Crystal record: Na2HgSnSeS3 (P1)

Na2HgSnSeS3 was modelled from Na2HgSnSe4 (I-4; itself a constructed crystal) by replacing 75% of the Se by S in an ordered pattern.

Method
PBEsol: plane-wave DFT (our DFT code), gave the structure
HSE06: hybrid DFT (our DFT code), at the PBEsol geometry
SevenNet-0: machine-learned potential, relaxed for itself

Computing times, on virtual CPUs of a shared AMD EPYC server
Method | k-points | One run
PBEsol (our DFT code) | 6×6×6 | 2.5 min on 1 CPU
r2SCAN (our DFT code) | 6×6×6 | 2.3 min on 1 CPU
HSE06 (our DFT code) | 3×3×3 | 84 s on 1 CPU
DD-RSH-CAM (VASP) | 3×3×3 | not given
SevenNet-0 | n/a | under 1 s on 1 CPU
One run is the wall time to compute the 8-atom cell from scratch, at fixed geometry with those k-points, plus any analysis of its bands, orbitals and charges, which differs between methods. One run of DD-RSH-CAM (VASP) leaves out the run for its permittivity.

Spin-orbit coupling is left out of the properties listed below, though the crystal holds Hg. The formation energy's elemental references include the S8 molecule.

Properties
Method | Band gap (eV) | Formation energy (eV/atom) | Volume per atom (Å³) | Mean static permittivity
PBEsol | 1.39 | −0.661 | 27.47 | 10.6
HSE06 | 2.41 | n/a | n/a | n/a
SevenNet-0 | n/a | −0.658 | 28.93 | n/a

In PBEsol the gap is direct; the valence edge is mainly S p and Se p. The hybrid DD-RSH-CAM in the program VASP disagrees on the band gap, giving 3.10 eV. Local-orbital rev-vdW-DF2 in the program CP2K has no result, as its relaxation didn't settle in 14 steps.

Stability
At 0 K, PBEsol finds no imaginary vibration at the zone centre, though SevenNet-0 finds a vibration that is very soft or unstable.

Structure
The crystal is triclinic (P1). Its primitive cell in JSON:
{"lattice_angstrom": [[-3.2438, 3.2295, 5.1842], [3.2443, -3.3235, 5.2393], [3.217, 3.2967, -5.2391]], "species": ["Na", "Na", "S", "S", "S", "Se", "Sn", "Hg"], "fractional": [[0.0233, 0.0226, 0.0245], [0.2284, 0.7505, 0.497], [0.417, 0.8841, 0.0482], [0.1092, 0.1549, 0.5212], [0.8327, 0.3533, 0.9375], [0.6384, 0.5942, 0.4831], [0.7526, 0.2431, 0.4978], [0.4983, 0.4973, 0.9907]]}